Relaxed structures from a DFT study of an O vacancy in amorphous InGaZnO4 of low density (4.75 g/cm³)

They can include metastable forms and reference structures, such as a clean host or a free molecule. Learned potentials proposed many of the starting structures, and made any amorphous part.

A periodic cell (Ga24In24O95Zn24, charge +2), relaxed in HSE06:
167
Lattice="13.7055 0 0 0 13.7055 0 0 0 13.7055" pbc="T T T"
O 2.208 12.659 0.021
Zn 12.11 11.397 0.077
O 7.411 8.234 0.159
Zn 1.082 10.867 0.269
O 13.146 0.945 0.436
Ga 7.577 6.446 0.436
Ga 3.09 8.311 0.504
O 5.692 2.557 0.793
O 4.82 7.972 0.81
In 3.958 11.443 0.836
O 10.334 11.516 0.759
O 8.646 0.531 0.896
Ga 10.329 7.506 0.918
Zn 3.842 2.031 0.973
O 6.262 5.329 1.005
O 11.722 6.261 0.967
O 5.834 10.636 1.077
In 0.013 6.815 1.222
O 2.478 9.948 1.231
In 10.304 4.446 1.303
O 9.118 6.15 1.343
In 1.09 0.093 1.401
O 13.52 11.965 1.422
O 2.055 7.236 1.565
Ga 6.37 8.957 1.611
Zn 12.18 1.747 1.832
O 8.763 3.122 1.971
O 11.941 3.609 2.042
Zn 4.95 6.467 2.035
O 2.368 1.633 2.098
Zn 6.842 3.708 2.055
O 10.526 8.617 2.294
O 13.382 8.55 2.36
In 9.773 10.55 2.418
Ga 9.103 1.366 2.512
O 7.849 9.775 2.578
O 3.88 12.29 2.713
O 0.479 5.55 2.841
Zn 1.486 9.017 2.932
O 10.808 0.913 2.973
O 3.741 5.398 3.032
O 6.073 7.734 3.069
Ga 2.153 6.213 3.213
Ga 11.97 8.647 3.506
In 13.31 11.726 3.479
O 1.196 13.322 3.486
O 13.244 1.811 3.64
In 13.113 4.018 3.72
O 6.272 3.851 3.824
O 11.641 10.489 3.767
Ga 2.49 12.026 3.879
O 8.142 0.953 4.029
O 1.322 10.64 3.974
In 1.656 1.642 4.062
Zn 5.108 12.686 4.181
O 2.038 7.693 4.314
Ga 7.595 10.26 4.296
O 9.131 11.414 4.268
Ga 11.875 0.906 4.528
Zn 4.814 4.811 4.526
O 5.435 0.798 4.742
O 1.202 3.598 4.714
Ga 5.938 7.87 4.885
O 6.558 11.672 4.91
O 12.307 12.882 4.871
In 6.881 2.383 5.021
O 11.652 4.547 5.106
O 11.843 7.909 5.117
Zn 10.855 11.65 5.223
In 8.113 13.042 5.293
O 3.361 12.511 5.383
O 7.314 8.966 5.527
O 4.675 9.046 5.567
O 5.554 6.303 5.747
O 2.648 1.745 5.972
O 3.577 4.578 6.023
In 2.761 8.576 6.002
O 11.373 1.657 6.122
Ga 4.407 1.141 6.196
In 11.883 6.291 6.203
O 8.43 2.843 6.346
Ga 2.123 3.555 6.287
In 10.369 3.452 6.396
O 9.886 12.675 6.594
O 5.496 2.591 6.704
Zn 6.034 10.045 6.692
Ga 3.102 11.75 7.031
Ga 4.341 5.886 7.053
O 2.046 10.136 7.087
O 7.317 13.485 7.239
O 2.91 7.024 7.426
Zn 10.872 0.449 7.562
O 10.715 5.168 7.613
O 4.755 11.204 7.552
O 4.428 0.085 7.691
Zn 7.821 1.551 7.75
O 1.27 4.122 7.796
O 13.059 6.465 7.967
Zn 8.787 11.994 8
O 7.239 10.864 8.093
Ga 5.921 12.499 8.11
O 1.964 12.474 8.323
Ga 5.314 3.207 8.425
In 1.332 6.111 8.427
O 9.658 1.732 8.637
O 4.928 5.046 8.601
In 2.761 0.678 8.826
O 0.81 1.317 8.96
O 6.902 2.638 9.137
Zn 0.235 3.066 9.054
Ga 11.769 5.609 9.09
In 1.551 10.482 9.105
O 11.657 13.507 9.246
O 3.927 2.415 9.371
Zn 8.604 3.284 9.396
Zn 13.677 13.409 9.617
O 9.213 11.734 9.845
O 12.666 4.211 9.911
Zn 7.771 10.293 9.909
O 3.37 10.503 10.041
O 13.433 11.394 9.951
O 6.04 12.698 9.952
O 0.74 8.814 10.228
Zn 10.255 0.927 10.331
O 2.192 6.066 10.277
In 11.214 11.738 10.26
O 9.718 4.288 10.412
O 8.673 8.552 10.411
In 4.194 5.62 10.501
O 11.321 6.748 10.484
Zn 4.302 12.066 10.748
O 3.298 0.039 10.802
O 11.451 9.725 10.758
O 5.196 7.329 10.993
Ga 10.342 8.293 11.001
Ga 13.27 9.873 11.115
Zn 11.411 3.479 11.183
Ga 7.19 13.362 11.193
In 4.261 9.226 11.329
O 6.37 9.782 11.267
In 4.42 1.979 11.354
Zn 1.37 7.377 11.502
O 0.469 0.087 11.597
O 8.78 0.582 11.582
O 11.523 1.69 11.616
In 7.124 7.889 11.636
O 4.713 4.053 11.71
O 6.045 0.882 12.043
Ga 8.921 4.62 12.01
Ga 2.176 0.156 12.262
O 7.878 6.084 12.312
O 11.438 12.692 12.28
Ga 12.614 0.513 12.435
O 2.747 8.355 12.442
In 11.876 6.223 12.47
O 4.407 11.175 12.517
O 7.667 12.121 12.486
O 7.733 3.498 12.772
O 10.625 4.519 12.847
O 0.106 6.679 12.816
O 10.502 7.836 12.818
O 3.055 1.648 12.928
O 13.386 10.259 12.875
Zn 6.369 10.85 12.946
Zn 5.881 4.193 13.162
In 9.444 12.878 13.176
In 7.359 1.625 13.435

A periodic cell (Ga24In24O95Zn24, charge +2), relaxed in r2SCAN:
167
Lattice="13.7055 0 0 0 13.7055 0 0 0 13.7055" pbc="T T T"
In 6.998 1.487 -0.001
Zn 12.102 11.349 0.142
O 2.134 12.807 0.051
O 7.558 8.221 0.188
Zn 1.109 11.072 0.152
O 12.969 0.928 0.372
Ga 7.594 6.382 0.386
Ga 3.13 8.393 0.497
O 4.855 7.948 0.648
Ga 10.346 7.442 0.838
O 10.338 11.401 0.848
In 3.97 11.575 0.759
O 5.83 10.638 0.915
O 8.529 0.496 1.008
Zn 3.746 2.002 0.958
O 6.254 5.222 0.954
O 11.761 6.227 0.96
In 10.354 4.379 1.079
O 2.478 10.065 1.127
O 5.582 2.333 1.186
O 9.153 6.067 1.234
In 0.043 6.769 1.169
Ga 6.401 8.966 1.49
O 13.495 11.965 1.484
In 0.875 0.189 1.563
Zn 11.945 1.738 1.695
O 2.085 7.447 1.766
O 8.687 3.136 1.915
Zn 4.979 6.43 1.89
O 2.308 1.613 2.083
Zn 6.742 3.699 2.097
O 10.463 8.558 2.244
O 11.708 3.503 2.318
O 13.348 8.516 2.282
O 0.685 5.297 2.549
In 9.705 10.465 2.522
Ga 9.028 1.462 2.593
Zn 1.446 9.122 2.649
O 7.709 9.932 2.58
O 3.929 12.184 2.71
O 10.686 0.763 2.923
O 6.148 7.686 2.886
O 3.768 5.552 3.083
O 13.344 1.503 3.23
Ga 2.112 6.2 3.281
Ga 11.927 8.595 3.423
In 13.509 3.657 3.453
In 13.348 11.642 3.543
O 1.35 13.131 3.569
O 11.595 10.446 3.764
O 6.347 3.968 3.928
Ga 2.569 11.711 3.851
O 1.296 10.396 4.036
In 2.328 1.291 4.154
Ga 7.309 10.576 4.212
Zn 4.955 12.944 4.194
Ga 11.982 0.821 4.305
O 8.13 1.258 4.257
O 9.034 11.44 4.339
O 3.831 8.818 4.444
O 4.444 1.081 4.493
Zn 4.801 4.845 4.524
Ga 5.475 8.004 4.546
O 1.482 3.145 4.664
O 1.36 6.973 4.846
O 6.529 12.133 4.826
O 12.311 12.827 4.874
O 11.854 7.812 5.007
O 12.546 4.613 5.062
Zn 10.823 11.612 5.194
In 7.391 2.986 5.303
O 6.698 9.228 5.306
O 3.385 12.264 5.358
In 8.229 13.222 5.384
O 5.398 6.521 5.651
In 13.143 6.481 5.702
O 11.557 1.719 5.839
In 2.467 8.484 5.879
In 10.984 3.717 5.997
O 3.675 4.464 6.088
Ga 4.565 1.324 6.304
Ga 2.151 3.474 6.352
O 8.948 3.692 6.364
O 2.743 1.713 6.583
O 9.957 12.688 6.581
O 5.882 2.567 6.777
Zn 6.23 9.993 6.913
Ga 4.333 5.936 7.007
Ga 3.158 11.618 7.028
O 2.046 10.05 7.11
Zn 11.056 0.502 7.297
O 2.963 7.096 7.437
O 7.415 13.521 7.387
O 4.584 0.023 7.597
O 4.834 11.064 7.553
O 10.941 4.865 7.733
O 1.237 4.15 7.775
O 13.278 6.577 7.824
O 7.368 10.887 8.145
Zn 8.888 12.107 8.069
Ga 5.944 12.476 8.095
O 9.79 1.704 8.222
Zn 9.435 3.745 8.332
O 2.05 12.459 8.264
Zn 7.881 1.36 8.418
Ga 5.432 3.322 8.465
O 5.01 5.14 8.548
In 1.463 6.101 8.492
In 2.747 0.749 8.611
Ga 12.01 5.692 8.942
O 0.776 1.347 8.95
Zn 0.201 3.086 9.098
In 1.527 10.5 9.113
O 11.704 13.457 9.068
O 4.04 2.415 9.253
O 7.035 2.919 9.283
Zn 13.676 13.447 9.609
O 9.22 11.803 9.915
O 5.95 12.676 9.936
Zn 10.376 1.024 9.956
O 12.747 4.298 9.966
Zn 7.885 10.308 9.976
O 3.352 10.591 10.041
O 13.444 11.425 9.98
O 9.54 3.753 10.23
O 0.734 8.826 10.231
O 2.264 6.093 10.347
In 11.235 11.774 10.268
O 11.435 6.76 10.357
O 8.708 8.544 10.409
In 4.296 5.757 10.472
O 8.401 0.983 10.552
O 3.155 0.184 10.734
Zn 4.154 12.231 10.692
O 5.217 7.527 10.824
O 11.444 9.741 10.764
Ga 8.093 2.88 10.86
Ga 10.398 8.231 10.941
Zn 11.268 3.507 11.108
Ga 13.257 9.873 11.13
Ga 7.065 13.522 11.081
In 4.29 2.074 11.308
In 4.319 9.367 11.34
O 6.487 9.872 11.336
O 11.401 1.62 11.435
Zn 1.422 7.445 11.504
O 0.373 0.094 11.583
O 4.78 4.112 11.601
In 7.152 7.891 11.665
O 5.878 0.893 12.049
Ga 2.07 0.27 12.261
O 7.451 5.966 12.285
O 11.321 12.684 12.336
Ga 12.492 0.532 12.367
In 11.959 6.106 12.37
O 2.768 8.463 12.436
O 4.445 11.379 12.445
O 7.694 12.504 12.493
O 7.631 3.115 12.587
Zn 6.231 4.498 12.75
O 10.556 7.728 12.734
O 11.108 4.303 12.835
O 0.166 6.747 12.79
O 2.95 1.782 12.896
O 13.396 10.315 12.882
Zn 6.427 11.068 12.861
In 9.474 12.842 13.421

A periodic cell (Ga24In24O95Zn24, charge +2), relaxed in HSE06:
167
Lattice="13.7055 0 0 0 13.7055 0 0 0 13.7055" pbc="T T T"
O 2.132 12.827 0.035
Zn 1.101 11.105 0.13
Zn 12.089 11.37 0.141
O 7.533 8.219 0.179
O 12.975 0.945 0.378
Ga 7.597 6.389 0.387
Ga 3.12 8.383 0.493
O 4.84 7.962 0.689
Ga 10.361 7.451 0.846
In 3.968 11.546 0.752
Zn 3.73 2.037 0.928
O 5.829 10.64 0.925
O 10.322 11.409 0.861
O 8.517 0.51 0.994
O 6.262 5.231 0.956
O 11.769 6.24 0.968
In 10.365 4.4 1.087
O 2.46 10.061 1.085
O 5.576 2.345 1.173
O 9.163 6.079 1.219
In 0.048 6.75 1.184
In 0.886 0.203 1.538
Ga 6.398 8.964 1.496
O 13.49 11.994 1.475
Zn 11.967 1.769 1.712
O 2.074 7.457 1.774
O 8.699 3.143 1.908
Zn 4.987 6.435 1.904
O 2.293 1.636 2.056
Zn 6.748 3.705 2.1
O 11.729 3.543 2.307
O 13.332 8.484 2.295
O 10.459 8.563 2.254
In 9.699 10.461 2.525
Ga 9.025 1.471 2.588
O 0.699 5.303 2.57
Zn 1.41 9.149 2.613
O 7.711 9.937 2.579
O 3.889 12.198 2.676
O 10.688 0.803 2.922
O 6.163 7.69 2.9
O 3.766 5.579 3.106
O 13.334 1.551 3.258
Ga 2.112 6.228 3.3
Ga 11.919 8.609 3.435
In 13.5 3.689 3.479
In 13.325 11.681 3.522
O 1.337 13.181 3.557
O 11.597 10.462 3.746
Ga 2.536 11.753 3.832
O 6.351 3.949 3.936
O 1.264 10.446 3.976
In 2.316 1.328 4.115
Ga 7.312 10.576 4.21
Zn 4.935 12.929 4.167
Ga 11.974 0.853 4.313
O 8.14 1.259 4.264
O 9.035 11.433 4.34
O 4.397 1.062 4.493
Zn 4.813 4.85 4.527
O 3.844 8.769 4.486
Ga 5.499 7.988 4.563
O 1.476 3.146 4.681
O 6.539 12.152 4.768
O 1.35 6.98 4.873
O 12.296 12.85 4.852
O 11.856 7.847 5.028
O 12.529 4.647 5.074
Zn 10.824 11.615 5.193
In 7.402 2.986 5.306
O 6.703 9.237 5.309
O 3.388 12.218 5.339
In 8.221 13.217 5.374
O 5.433 6.51 5.676
In 13.128 6.509 5.716
O 11.553 1.745 5.85
In 2.492 8.448 5.912
In 10.985 3.737 6.016
O 3.681 4.466 6.087
Ga 4.553 1.314 6.297
O 8.953 3.702 6.349
Ga 2.167 3.468 6.36
O 2.754 1.722 6.614
O 9.944 12.695 6.57
O 5.883 2.549 6.76
Zn 6.249 9.954 6.945
Ga 4.358 5.916 7.015
Ga 3.166 11.591 7.012
O 2.053 10.023 7.114
Zn 11.037 0.509 7.299
O 2.983 7.066 7.45
O 7.412 13.491 7.378
O 4.846 11.055 7.531
O 4.586 0.011 7.583
O 10.93 4.875 7.745
O 1.257 4.146 7.78
O 13.29 6.557 7.83
Zn 8.886 12.075 8.056
Ga 5.936 12.465 8.095
O 9.783 1.708 8.228
O 7.371 10.861 8.163
Zn 9.419 3.754 8.339
O 2.077 12.435 8.252
Zn 7.888 1.324 8.424
Ga 5.447 3.297 8.456
In 1.474 6.084 8.484
In 2.759 0.725 8.61
O 5.013 5.111 8.555
O 0.805 1.336 8.965
Ga 12.015 5.683 8.953
Zn 0.228 3.081 9.1
In 1.537 10.496 9.11
O 11.693 13.457 9.084
O 4.077 2.378 9.26
O 7.061 2.92 9.253
Zn 13.663 13.458 9.616
O 9.25 11.767 9.894
O 5.943 12.674 9.933
Zn 10.372 1.036 9.965
O 12.747 4.282 9.958
Zn 7.908 10.283 9.984
O 3.356 10.563 10.04
O 13.449 11.424 9.965
O 9.541 3.731 10.241
O 0.747 8.841 10.247
O 2.272 6.084 10.331
In 11.243 11.775 10.274
O 11.448 6.753 10.373
O 8.719 8.516 10.423
O 8.375 0.966 10.543
In 4.295 5.742 10.466
O 3.152 0.169 10.735
Zn 4.148 12.209 10.7
Ga 8.087 2.864 10.847
O 5.223 7.505 10.806
O 11.452 9.742 10.753
Ga 10.415 8.227 10.947
Zn 11.27 3.517 11.13
Ga 13.259 9.886 11.121
Ga 7.045 13.512 11.092
In 4.293 2.069 11.306
In 4.325 9.34 11.322
O 6.486 9.842 11.336
O 11.393 1.627 11.449
Zn 1.426 7.431 11.505
O 0.354 0.104 11.592
O 4.769 4.11 11.601
In 7.151 7.871 11.651
O 5.866 0.881 12.063
Ga 2.058 0.283 12.244
O 7.451 5.967 12.292
O 11.294 12.701 12.348
Ga 12.479 0.543 12.381
In 11.968 6.123 12.388
O 2.809 8.409 12.427
O 4.438 11.342 12.449
O 7.696 12.483 12.482
O 7.6 3.097 12.562
Zn 6.227 4.504 12.749
O 10.583 7.747 12.745
O 11.115 4.333 12.848
O 0.175 6.732 12.811
O 2.937 1.8 12.866
O 13.384 10.347 12.867
Zn 6.423 11.042 12.86
In 9.45 12.832 13.434
In 6.985 1.497 13.703

A periodic cell (Ga24In24O95Zn24, charge +2), relaxed in r2SCAN:
167
Lattice="13.7055 0 0 0 13.7055 0 0 0 13.7055" pbc="T T T"
O 2.144 13.066 0
O 7.324 8.147 0.217
In 7 1.632 0.261
Ga 3.449 8.794 0.259
O 12.847 1.085 0.38
In 9.666 4.018 0.523
Ga 7.64 6.37 0.452
O 5.074 9.708 0.647
Zn 0.605 10.335 0.699
O 10.303 11.519 0.672
Zn 3.545 2.191 0.814
Ga 10.594 7.307 0.807
In 3.703 11.862 0.775
O 6.359 5.178 0.917
O 8.427 0.304 1.012
O 12.224 6.441 1.139
O 2.453 10.166 1.111
O 5.358 2.392 1.203
O 9.301 6.028 1.154
In 0.699 6.898 1.157
O 2.773 7.395 1.224
In 0.792 0.208 1.32
O 13.414 12.006 1.409
Ga 6.404 8.865 1.638
Zn 12.021 2.126 1.742
O 1.997 1.89 1.839
O 8.325 2.856 1.788
O 11.134 3.767 2.016
O 10.639 8.653 2.025
O 0.082 8.818 2.041
Zn 6.416 3.77 2.174
In 9.735 10.502 2.281
O 7.613 10.026 2.398
Ga 9.024 1.282 2.532
O 10.769 0.873 2.745
O 0.623 5.537 2.788
Zn 3.899 7.021 2.776
O 3.971 12.373 2.752
In 12.228 5.259 2.927
Zn 1.857 9.264 2.944
O 5.715 7.769 2.966
Ga 12.209 8.704 3.067
O 13.086 1.913 3.411
O 3.499 5.292 3.476
In 13.303 11.814 3.487
O 1.204 13.521 3.466
O 11.738 10.385 3.73
In 1.385 1.969 3.783
O 1.363 10.836 3.934
Ga 2.502 12.264 3.895
O 6.325 3.743 4.022
O 2.657 7.975 4.012
O 12.208 7.235 4.124
O 9.114 11.433 4.064
Ga 1.833 5.402 4.201
Ga 7.599 10.327 4.223
Ga 11.801 0.939 4.303
O 8.455 1.1 4.299
Zn 5.137 12.704 4.299
Zn 4.871 4.721 4.64
Ga 6.025 7.849 4.83
O 12.194 12.917 4.789
O 1.648 3.616 4.919
O 12.123 4.698 4.949
O 6.56 11.61 5.018
O 5.883 0.65 5.062
Zn 10.763 11.656 5.067
In 7.316 2.593 5.304
O 7.499 8.876 5.277
O 3.463 12.478 5.415
In 7.95 13.134 5.424
O 5.768 6.25 5.676
O 4.859 8.976 5.693
O 1.331 6.331 5.777
In 12.958 6.376 5.847
O 11.357 1.64 5.932
In 10.799 3.62 6.019
In 2.9 8.383 6.005
O 4.018 4.337 6.388
Ga 4.817 1.069 6.483
O 3.03 1.616 6.533
O 8.791 3.501 6.456
O 9.799 12.548 6.504
Ga 2.483 3.37 6.579
Zn 6.157 9.939 6.752
Ga 3.169 11.588 6.998
O 6.134 2.35 7.117
O 2.123 9.971 7.099
Ga 4.751 5.86 7.152
Zn 10.811 0.385 7.321
O 7.353 13.283 7.493
O 3.394 7.039 7.585
O 4.771 11.02 7.647
O 10.922 4.69 7.824
O 1.43 4.025 7.916
O 13.22 6.511 7.901
O 4.649 13.68 7.926
Zn 8.802 11.899 8.02
In 1.593 6.075 8.142
O 7.278 10.664 8.185
O 2.015 12.435 8.193
Zn 7.599 1.291 8.3
Ga 5.926 12.287 8.3
O 9.522 1.476 8.38
Zn 9.367 3.551 8.381
In 2.774 0.708 8.639
Ga 5.516 3.21 8.656
O 5.406 5.048 8.689
O 0.808 1.308 8.91
Ga 12.026 5.569 8.999
O 11.652 13.425 9.044
In 1.555 10.548 9.088
Zn 0.297 3.06 9.192
O 3.95 2.515 9.315
Zn 13.614 13.476 9.593
O 6.841 2.401 9.75
O 9.24 11.687 9.864
O 12.795 4.232 10.043
Zn 7.912 10.228 10.024
O 13.465 11.441 9.988
Zn 10.284 0.866 10.057
O 2.301 6.134 10.132
O 6.005 12.553 10.129
O 3.336 10.675 10.184
In 11.252 11.697 10.192
O 9.417 3.6 10.266
O 0.864 8.89 10.275
In 4.251 5.569 10.403
O 11.508 6.657 10.409
O 5.369 7.29 10.535
O 8.797 8.505 10.52
O 11.517 9.654 10.641
O 3.201 0.18 10.741
In 4.427 9.093 10.7
Zn 4.189 12.234 10.914
Ga 10.507 8.144 10.973
Ga 8.161 2.575 11.078
Zn 11.207 3.561 11.053
Ga 13.3 9.87 11.12
O 8.629 0.694 11.315
In 4.422 2.036 11.306
O 6.394 9.693 11.284
O 11.375 1.695 11.384
Zn 1.636 7.458 11.418
Ga 7.019 13.369 11.377
O 0.33 0.224 11.557
O 4.927 4.076 11.628
In 7.181 7.734 11.564
Ga 2.041 0.427 12.175
O 6.024 1.004 12.21
O 3.188 8.396 12.233
O 11.327 12.764 12.204
O 7.645 5.929 12.331
Ga 12.453 0.651 12.35
In 12.25 6.072 12.4
O 7.639 12.075 12.549
O 2.882 1.988 12.722
O 10.824 7.665 12.75
O 7.961 3.174 12.82
O 11.114 4.413 12.776
Zn 6.352 4.503 12.76
O 0.448 6.742 12.783
O 4.712 11.953 12.757
O 13.239 10.247 12.88
Zn 6.221 10.786 12.882
In 9.385 12.933 13.177
Zn 12.056 11.543 13.656

A periodic cell (Ga24In24O95Zn24, charge +2), relaxed in HSE06:
167
Lattice="13.7055 0 0 0 13.7055 0 0 0 13.7055" pbc="T T T"
O 2.152 13.085 0.002
In 7.002 1.644 0.241
O 7.32 8.147 0.232
Ga 3.437 8.788 0.272
O 12.843 1.07 0.389
Ga 7.632 6.376 0.445
In 9.674 4.034 0.524
O 5.061 9.682 0.662
Zn 0.583 10.323 0.708
O 10.284 11.507 0.675
Zn 3.533 2.205 0.814
Ga 10.597 7.313 0.802
In 3.685 11.859 0.777
O 6.361 5.186 0.917
O 8.424 0.326 0.997
O 9.299 6.037 1.129
O 12.219 6.449 1.146
O 2.441 10.174 1.09
O 5.362 2.39 1.178
In 0.691 6.879 1.159
In 0.788 0.195 1.31
O 2.743 7.417 1.26
O 13.407 12.005 1.42
Ga 6.392 8.85 1.65
O 1.979 1.88 1.827
Zn 12.019 2.122 1.755
O 8.337 2.865 1.771
O 11.148 3.78 1.99
O 10.643 8.658 2.019
O 0.079 8.797 2.04
Zn 6.426 3.761 2.161
In 9.706 10.475 2.261
O 7.6 10.016 2.4
Ga 9.008 1.292 2.532
O 3.957 12.376 2.744
O 10.747 0.896 2.761
O 0.605 5.512 2.776
Zn 3.875 7.045 2.82
In 12.215 5.263 2.923
Zn 1.837 9.264 2.949
O 5.712 7.767 2.989
Ga 12.208 8.7 3.071
O 13.071 1.911 3.426
O 3.474 5.304 3.484
In 13.296 11.813 3.491
O 1.202 13.524 3.452
O 11.772 10.37 3.748
In 1.361 1.952 3.755
O 1.353 10.852 3.921
Ga 2.495 12.268 3.89
O 6.312 3.722 4.011
O 9.139 11.39 4.042
O 12.199 7.229 4.119
O 2.68 8.041 4.058
Ga 1.806 5.351 4.196
Ga 7.612 10.323 4.223
Ga 11.788 0.938 4.31
O 8.417 1.105 4.291
Zn 5.13 12.703 4.3
Zn 4.865 4.719 4.621
Ga 6.068 7.827 4.842
O 12.184 12.916 4.775
O 1.665 3.563 4.902
O 12.076 4.713 4.939
O 6.586 11.627 4.984
O 5.875 0.643 5.081
Zn 10.763 11.639 5.064
In 7.31 2.611 5.305
O 7.531 8.867 5.267
O 3.453 12.465 5.409
In 7.931 13.153 5.432
O 5.789 6.226 5.673
O 1.288 6.273 5.747
O 4.916 8.934 5.742
In 12.938 6.371 5.834
O 11.35 1.651 5.931
In 10.789 3.623 6.021
In 2.947 8.433 6.027
O 8.789 3.502 6.444
O 4.014 4.327 6.366
Ga 4.826 1.069 6.504
O 9.779 12.557 6.482
O 3.046 1.609 6.571
Ga 2.49 3.352 6.568
Zn 6.184 9.914 6.788
Ga 3.182 11.611 7.012
O 6.14 2.353 7.12
Ga 4.744 5.846 7.127
O 2.147 9.987 7.123
Zn 10.802 0.387 7.32
O 3.373 7.015 7.534
O 7.355 13.283 7.5
O 4.793 11.038 7.625
O 10.916 4.707 7.81
O 1.447 4.023 7.899
O 13.218 6.504 7.88
O 4.651 13.675 7.938
Zn 8.807 11.893 8.013
In 1.587 6.065 8.103
O 7.29 10.659 8.199
O 2.035 12.434 8.219
Zn 7.611 1.296 8.3
Ga 5.931 12.291 8.31
O 9.53 1.491 8.38
Zn 9.374 3.57 8.386
In 2.788 0.708 8.658
Ga 5.524 3.211 8.664
O 5.378 5.045 8.675
O 0.831 1.307 8.93
Ga 12.027 5.573 8.989
In 1.579 10.555 9.109
O 11.65 13.418 9.051
Zn 0.319 3.067 9.178
O 3.974 2.5 9.33
Zn 13.613 13.485 9.596
O 6.868 2.433 9.735
O 9.272 11.664 9.847
O 12.79 4.228 10.015
Zn 7.935 10.214 10.024
O 13.47 11.44 9.986
Zn 10.29 0.876 10.059
O 2.31 6.145 10.091
O 6.014 12.556 10.137
O 3.363 10.662 10.19
In 11.265 11.697 10.196
O 9.431 3.603 10.272
O 0.881 8.912 10.296
In 4.249 5.585 10.388
O 11.521 6.658 10.406
O 5.367 7.299 10.522
O 8.807 8.483 10.516
O 11.526 9.657 10.637
In 4.435 9.092 10.746
O 3.204 0.184 10.758
Zn 4.196 12.238 10.932
Ga 10.522 8.143 10.966
Ga 8.168 2.59 11.076
Zn 11.223 3.562 11.062
Ga 13.304 9.882 11.122
O 8.62 0.71 11.303
In 4.41 2.057 11.32
O 6.406 9.678 11.302
O 11.388 1.696 11.387
Zn 1.635 7.439 11.411
Ga 7.019 13.389 11.377
In 7.184 7.724 11.538
O 0.326 0.225 11.571
O 4.907 4.099 11.62
Ga 2.037 0.439 12.175
O 6.017 1.021 12.199
O 3.198 8.365 12.249
O 11.307 12.771 12.215
O 7.624 5.942 12.328
Ga 12.449 0.65 12.359
In 12.246 6.079 12.402
O 7.638 12.098 12.55
O 2.872 2.003 12.716
O 10.836 7.668 12.745
O 7.95 3.183 12.813
O 11.113 4.431 12.777
Zn 6.334 4.514 12.763
O 0.445 6.715 12.789
O 4.708 11.933 12.779
O 13.23 10.26 12.877
Zn 6.231 10.788 12.89
In 9.377 12.923 13.195
Zn 12.045 11.549 13.666
